Relaxed structures from a DFT study of an O vacancy near the interface of amorphous Al2O3 on amorphous InGa3Zn2O8

They can include metastable forms and reference structures, such as a clean host or a free molecule. Learned potentials proposed many of the starting structures, and made any amorphous part.

A reaction's end (Al52Ga30H2In10O157Zn20), relaxed in HSE06:
271
Lattice="11 0 0 0 11 0 0 0 25.3497" pbc="T T T"
Ga 8.348 3.834 0.22
O 7.862 9.375 0.207
O 0.193 9.857 0.248
In 2.53 3.931 0.436
Zn 3.586 0.775 0.643
Zn 7.692 0.346 0.749
O 5.846 7.184 0.917
Ga 9.54 9.015 0.943
Ga 5.574 5.262 0.959
Ga 3.158 7.282 1.025
O 3.698 5.512 1.133
O 1.337 7.55 1.121
O 5.75 3.203 1.204
O 8.854 5.384 1.216
In 10.852 6.084 1.211
H 2.692 9.764 1.504
O 8.992 2.77 1.608
O 2.901 2.301 1.673
Zn 10.953 2.784 1.68
H 4.594 10.77 1.706
O 0.293 0.878 1.773
Zn 1.252 10.052 1.965
O 8.979 10.461 2.157
O 6.538 0.494 2.275
O 0.72 4.416 2.347
O 9.812 7.727 2.346
Ga 6.106 2.188 2.65
O 3.86 8.044 2.62
O 5.947 5.504 2.818
Zn 8.238 6.421 2.826
Ga 3.95 10.009 2.945
Ga 5.557 7.332 3.11
Ga 10.157 0.353 3.247
Zn 8.767 3.707 3.254
O 7.222 8.008 3.281
Ga 2.846 1.998 3.472
In 7.25 10.014 3.544
O 0.266 9.825 3.648
O 2.761 0.201 3.789
O 4.65 2.513 3.868
O 0.979 6.714 3.857
O 7.277 2.613 4.002
Zn 4.773 4.605 3.981
Ga 10.706 8.025 3.952
Ga 1.26 4.81 4.066
O 9.99 1.916 4.266
O 8.735 5.255 4.325
O 5.259 9.816 4.261
Zn 2.799 7.176 4.391
O 1.776 2.89 4.606
O 3.067 5.184 4.651
O 8.687 10.75 4.901
O 4.937 7.255 4.974
Zn 1.619 10.29 5.052
Ga 8.296 1.596 5.207
O 2.716 8.787 5.396
Ga 5.495 2.481 5.573
O 5.88 4.291 5.668
O 10.088 8.027 5.66
O 0.545 4.696 5.811
Ga 4.496 8.935 5.828
Zn 10.714 2.918 5.896
O 6.645 1.139 6.057
In 7.815 4.991 6.205
Zn 4.828 6.02 6.408
O 8.759 2.88 6.52
In 2.471 3.891 6.513
Zn 10.769 6.326 6.613
O 4.044 2.434 6.725
In 9.206 9.636 6.688
O 0.577 10.354 6.669
O 4.575 10.458 6.937
O 7.186 9.215 7.198
Ga 6.34 10.82 7.362
O 0.979 2.503 7.464
O 9.205 5.715 7.472
O 6.35 6.06 7.606
O 1.302 7.028 7.587
O 3.687 5.12 7.708
O 4.29 8.045 7.749
Ga 0.922 8.77 7.694
Zn 1.517 0.624 7.755
O 8.904 0.304 8.072
Ga 4.458 1.932 8.438
In 8.061 2.239 8.494
O 10.182 8.918 8.482
Ga 3.9 9.776 8.596
O 6.15 1.189 8.661
Zn 2.928 6.737 8.703
In 6.237 7.86 8.731
O 3.174 0.74 8.869
Ga 5.446 4.861 8.889
O 2.087 9.525 8.861
O 7.124 4.022 9.031
Ga 0.387 2.757 9.234
Zn 8.792 5.149 9.241
O 9.661 3.234 9.539
O 4.503 3.314 9.634
O 5.519 9.734 9.57
O 0.289 0.889 9.71
O 1.634 3.971 9.845
Ga 9.636 10.936 9.765
O 4.884 6.315 9.938
O 7.823 7.333 9.946
Ga 9.549 7.93 9.89
Zn 1.96 0.042 10.337
O 10.095 6.258 10.368
Zn 6.318 0.259 10.543
O 8.242 1.008 10.552
O 2.181 6.921 10.674
Ga 3.111 3.358 10.825
O 9.813 9.485 10.993
In 0.772 5.432 11.166
O 2.988 9.813 11.352
O 2.471 1.772 11.538
In 9.152 2.589 11.666
Zn 7.855 6.33 11.728
Ga 4.436 6.382 11.735
Ga 2.223 8.296 11.936
O 10.993 3.544 11.985
O 3.582 4.674 12.041
O 5.352 1.027 12.057
O 8.229 4.463 12.151
O 6.084 6.917 12.393
Zn 3.697 0.176 12.524
O 10.322 1.109 12.843
Ga 1.106 1.568 12.826
Ga 9.864 9.097 12.842
O 3.523 7.471 12.999
O 8.506 7.846 12.966
O 0.645 8.325 13.013
O 0.632 5.645 13.286
Ga 6.206 1.863 13.413
O 2 0.092 13.533
Ga 6.744 8.237 13.538
O 8.049 2.112 13.617
O 6.014 3.671 13.686
Al 0.069 4.054 13.698
Al 7.84 4.093 13.834
Zn 4.143 4.16 13.777
O 6.573 10.03 13.79
O 1.303 2.864 14.087
Al 0.718 7.049 14.286
O 9.729 10.026 14.428
Ga 9.464 0.947 14.585
O 9.562 4.031 14.609
O 7.522 5.604 14.804
Al 3.762 7.492 14.834
O 4.234 5.706 15.043
O 5.537 1.36 15.117
O 5.795 7.612 15.099
O 3.386 9.295 15.1
Al 2.034 10.48 15.158
O 2.112 6.776 15.271
O 10.35 7.28 15.337
Al 6.498 10.841 15.32
O 3.327 3.432 15.507
Al 5.907 5.79 15.637
Al 8.79 6.495 15.752
O 8.091 0.374 15.912
O 10.564 1.904 15.896
Al 1.476 2.514 15.858
Al 2.586 5.122 15.901
Al 9.98 8.998 15.931
O 0.703 9.661 16.044
O 2.32 0.962 16.056
O 0.891 4.277 16.138
O 8.302 8.222 16.098
Al 4.828 2.698 16.169
Al 9.883 3.567 16.405
O 5.867 4.123 16.489
O 5.77 9.807 16.522
Al 6.626 8.218 16.738
Al 4.104 9.361 16.733
O 9.05 5.178 16.945
O 8.168 2.87 16.964
O 4.11 7.653 17.02
O 6.753 6.378 17.178
Al 7.385 4.414 17.371
Al 8.062 1.21 17.479
O 2.713 5.315 17.642
O 2.953 10.198 17.646
O 4.393 1.942 17.66
O 1.628 2.524 17.821
Al 1.196 9.621 17.777
Al 2.764 1.024 17.926
O 10.274 9.111 18.117
O 10.393 3.456 18.229
Al 1.254 4.344 18.236
Al 2.952 6.988 18.167
O 1.486 7.96 18.238
O 6.628 0.625 18.334
O 9.452 0.807 18.497
O 6.92 8.542 18.465
O 0.98 0.19 18.616
Al 0.019 1.798 18.574
O 0.202 5.737 18.583
Al 7.331 6.839 18.935
Al 9.554 5.061 18.959
Al 10.838 7.437 18.957
O 7.581 4.791 19.091
O 9.076 6.868 19.091
Al 5.221 1.565 19.208
Al 6.465 10.075 19.374
Al 9.542 10.237 19.353
O 3.496 0.936 19.67
O 4.824 9.361 19.691
O 3.536 6.824 19.805
O 1.952 4.249 20.046
O 6.015 2.938 20.129
O 6.041 6.46 20.103
O 8.038 10.057 20.231
O 0.559 1.868 20.288
Al 1.069 0.126 20.505
Al 6.218 4.719 20.528
O 5.808 0.487 20.627
O 2.209 9.735 20.632
O 9.859 4.694 20.678
O 0.277 7.489 20.676
Al 4.98 7.838 20.674
Al 3.876 10.491 20.688
Al 2.998 5.492 20.807
O 10.521 10.304 20.783
Al 1.393 3.041 21.226
O 4.431 4.634 21.427
Al 6.629 1.858 21.477
Al 0.118 5.817 21.525
Al 1.81 8.127 21.556
O 6.304 8.576 21.683
O 1.866 6.228 21.936
O 3.667 8.15 21.942
Al 7.67 9.564 21.897
O 8.304 2.354 21.973
O 7.239 4.896 22.042
Al 8.941 4.253 22.158
O 1.084 0.354 22.314
O 2.753 2.424 22.258
O 0.492 3.96 22.393
O 4.006 10.919 22.5
Al 10.687 10.136 22.592
Al 4.183 3.391 22.667
O 9.829 6.023 22.738
O 9.16 9.037 22.702
O 5.69 2.49 22.844
O 7.175 0.083 22.868
Al 2.559 0.796 23.058
O 0.861 8.78 23.053
Al 8.49 1.343 23.438
Al 6.618 5.761 23.467
Al 9.29 7.458 23.522
Al 5.464 10.786 23.547
O 5.059 6.41 23.642
Al 4.255 7.924 23.556
O 9.985 0.452 23.848
O 9.31 3.775 23.94
O 7.632 7.101 24.025
Al 0.077 3.876 24.06
O 5.425 9.144 24.228
O 4.069 3.481 24.428
O 2.144 0.508 24.727
O 2.912 8.074 24.698
Al 5.759 2.622 24.76
O 6.679 4.547 24.821
Al 1.039 8.366 24.813
O 5.162 0.898 24.875
O 7.586 1.924 24.862
O 0.937 5.06 25.016
O 10.255 7.655 24.987
O 0.493 2.503 25.074
Al 6.667 8.182 25.082
Al 0.383 0.693 25.18

A reaction's end (Al52Ga30In10O157Zn20), relaxed in HSE06:
269
Lattice="11 0 0 0 11 0 0 0 25.3497" pbc="T T T"
Ga 8.378 3.979 0.216
O 7.885 9.348 0.233
O 0.326 9.901 0.322
In 2.527 3.832 0.394
Zn 7.579 0.297 0.722
O 5.631 7.166 0.707
Zn 3.537 0.52 0.797
Ga 5.552 5.212 0.941
Ga 3.42 7.25 0.926
Ga 9.604 9.089 0.945
O 3.686 5.415 1.108
O 5.77 3.185 1.189
O 8.959 5.512 1.16
O 1.535 7.725 1.171
In 10.992 6.198 1.256
O 8.969 2.878 1.576
Zn 10.914 2.899 1.645
O 0.324 1.022 1.719
O 2.977 2.24 1.682
Zn 1.616 9.767 1.871
O 8.972 10.553 2.144
O 6.27 0.373 2.171
O 0.743 4.478 2.346
O 9.876 7.807 2.336
Ga 6.029 2.111 2.614
O 3.91 7.886 2.635
O 5.979 5.538 2.772
Zn 8.306 6.453 2.781
Ga 10.293 0.393 3.119
O 7.235 8.035 3.09
Ga 5.586 7.337 3.228
Zn 8.664 3.708 3.252
Ga 3.727 9.962 3.288
Ga 2.824 2.065 3.48
In 7.242 10.036 3.475
O 0.387 9.867 3.557
O 0.943 6.745 3.846
O 7.283 2.466 3.917
O 4.651 2.584 3.859
Zn 4.781 4.623 3.92
Ga 10.734 8.12 3.95
Ga 1.254 4.85 4.079
O 2.855 0.418 4.183
Zn 2.806 7.168 4.212
O 10.009 1.832 4.284
O 8.683 5.259 4.301
O 5.309 9.793 4.257
O 1.751 2.999 4.59
O 3.094 5.25 4.647
O 2.892 8.94 4.942
O 8.584 10.687 4.946
O 5.082 7.262 5.062
Zn 1.571 10.368 5.108
Ga 8.3 1.539 5.192
Ga 5.462 2.489 5.568
O 5.892 4.291 5.624
O 10.058 8.06 5.63
O 0.514 4.734 5.822
Zn 10.697 2.935 5.855
Ga 4.547 8.91 5.851
O 6.628 1.186 6.098
In 7.794 4.996 6.202
Zn 4.787 5.953 6.392
O 8.746 2.877 6.48
In 2.43 3.903 6.524
Zn 10.735 6.366 6.589
O 4.031 2.474 6.74
In 9.121 9.605 6.695
O 0.575 10.32 6.711
O 4.529 10.459 6.931
O 7.106 9.207 7.223
Ga 6.293 10.835 7.351
O 0.947 2.511 7.453
O 9.168 5.755 7.461
O 1.299 7.082 7.516
O 6.296 6.051 7.625
O 3.635 5.125 7.72
O 4.209 8.063 7.712
Zn 1.484 0.642 7.762
Ga 0.846 8.78 7.797
O 8.876 0.293 8.073
Ga 4.432 1.94 8.445
In 8.032 2.231 8.462
O 10.1 8.893 8.491
Ga 3.855 9.788 8.601
O 6.114 1.176 8.681
Zn 2.878 6.739 8.698
In 6.17 7.852 8.741
O 3.144 0.742 8.862
Ga 5.418 4.861 8.904
O 2.049 9.52 8.924
O 7.097 4.01 9.011
Ga 0.356 2.762 9.227
Zn 8.761 5.143 9.223
O 9.628 3.231 9.522
O 4.474 3.319 9.645
O 5.457 9.715 9.589
O 0.263 0.891 9.7
O 1.604 3.972 9.844
Ga 9.603 10.947 9.775
O 4.842 6.322 9.946
Ga 9.475 7.931 9.923
O 7.759 7.331 9.964
Zn 1.945 0.061 10.36
O 10.042 6.254 10.365
Zn 6.282 0.248 10.545
O 8.214 1.007 10.556
O 2.11 6.93 10.646
Ga 3.078 3.364 10.834
O 9.787 9.489 10.997
In 0.725 5.433 11.164
O 2.968 9.817 11.371
O 2.448 1.77 11.539
In 9.133 2.582 11.666
Zn 7.839 6.311 11.738
Ga 4.438 6.373 11.755
Ga 2.204 8.289 11.922
O 10.965 3.548 11.982
O 3.572 4.672 12.047
O 5.336 1.013 12.073
O 8.207 4.449 12.154
O 6.078 6.904 12.413
Zn 3.694 0.151 12.555
O 10.316 1.102 12.842
Ga 1.101 1.55 12.841
Ga 9.858 9.095 12.847
O 3.505 7.463 12.991
O 8.501 7.841 12.96
O 0.633 8.318 13.008
O 0.623 5.639 13.282
Ga 6.2 1.847 13.425
Ga 6.745 8.232 13.55
O 1.996 0.085 13.555
O 8.043 2.1 13.622
O 6.008 3.656 13.693
Al 0.064 4.047 13.698
Zn 4.139 4.146 13.782
Al 7.834 4.081 13.842
O 6.574 10.024 13.8
O 1.307 2.863 14.08
Al 0.716 7.043 14.282
O 9.731 10.022 14.43
Ga 9.462 0.944 14.59
O 9.558 4.019 14.607
O 7.522 5.596 14.806
Al 3.759 7.487 14.836
O 4.234 5.7 15.039
O 5.538 1.35 15.131
O 5.8 7.604 15.106
O 3.393 9.289 15.106
Al 2.041 10.473 15.183
O 2.109 6.769 15.266
O 10.35 7.275 15.334
Al 6.502 10.833 15.334
O 3.328 3.425 15.512
Al 5.907 5.783 15.642
Al 8.791 6.487 15.757
O 8.097 0.365 15.919
O 10.573 1.899 15.892
Al 1.481 2.511 15.857
Al 2.581 5.117 15.898
Al 9.984 8.992 15.928
O 2.329 0.965 16.063
O 0.887 4.272 16.128
O 8.309 8.217 16.104
O 0.702 9.655 16.059
Al 4.829 2.691 16.181
Al 9.892 3.564 16.406
O 5.871 4.117 16.494
O 5.777 9.794 16.533
Al 6.636 8.208 16.75
Al 4.111 9.35 16.746
O 9.059 5.171 16.942
O 8.177 2.86 16.959
O 4.11 7.639 17.014
O 6.765 6.367 17.181
Al 7.397 4.403 17.369
Al 8.069 1.202 17.488
O 2.713 5.305 17.636
O 2.948 10.193 17.639
O 4.404 1.937 17.677
O 1.635 2.526 17.823
Al 1.196 9.614 17.796
Al 2.772 1.02 17.936
O 10.29 9.106 18.146
O 10.399 3.454 18.235
Al 2.958 6.974 18.167
O 1.496 7.949 18.249
O 6.641 0.607 18.341
Al 1.266 4.338 18.251
O 9.465 0.81 18.5
O 6.935 8.522 18.476
O 0.987 0.196 18.621
Al 0.028 1.801 18.579
O 0.213 5.728 18.601
Al 7.347 6.821 18.941
Al 9.566 5.048 18.975
Al 10.846 7.429 18.972
O 7.603 4.764 19.09
O 9.088 6.852 19.098
Al 5.238 1.537 19.222
Al 6.478 10.05 19.395
Al 9.565 10.246 19.366
O 4.819 9.343 19.649
O 3.506 0.915 19.678
O 3.57 6.796 19.79
O 1.972 4.245 20.047
O 6.062 6.423 20.1
O 6.062 2.889 20.154
O 8.064 10.063 20.233
O 0.57 1.883 20.292
Al 1.084 0.142 20.511
Al 6.242 4.682 20.529
O 5.817 0.44 20.63
Al 5.005 7.819 20.634
O 2.196 9.734 20.61
O 9.868 4.696 20.703
O 0.279 7.488 20.692
Al 3.877 10.45 20.688
Al 3.034 5.476 20.805
O 10.533 10.329 20.803
Al 1.417 3.044 21.236
O 4.46 4.578 21.391
Al 6.664 1.786 21.497
Al 0.147 5.814 21.546
Al 1.824 8.137 21.541
O 6.343 8.572 21.611
O 1.909 6.246 21.921
O 3.691 8.208 21.882
Al 7.7 9.556 21.896
O 8.336 2.327 21.996
O 7.272 4.861 22.043
Al 8.951 4.187 22.154
O 1.108 0.378 22.317
O 2.776 2.428 22.26
O 0.535 3.995 22.395
O 4.01 10.916 22.494
Al 10.718 10.165 22.609
Al 4.227 3.361 22.655
O 9.19 9.052 22.727
O 9.904 6.027 22.802
O 7.192 0.082 22.855
O 5.695 2.39 22.864
O 0.904 8.813 23.049
Al 2.585 0.809 23.069
Al 6.659 5.772 23.441
O 5.088 6.396 23.433
Al 8.517 1.337 23.482
Al 4.318 7.925 23.47
Al 5.461 10.809 23.543
Al 9.348 7.473 23.557
O 10.028 0.464 23.903
O 9.335 3.757 23.947
O 7.672 7.11 24.025
Al 0.102 3.99 24.061
O 5.481 9.144 24.155
O 4.116 3.467 24.413
O 2.982 8.046 24.628
O 2.178 0.526 24.735
Al 5.732 2.529 24.789
O 6.717 4.602 24.833
Al 1.133 8.401 24.79
O 5.092 0.817 24.948
O 7.547 1.865 24.868
O 0.601 2.6 25.048
O 0.983 5.151 25.032
O 10.353 7.724 25.002
Al 6.675 8.181 25.062
Al 0.448 0.753 25.225
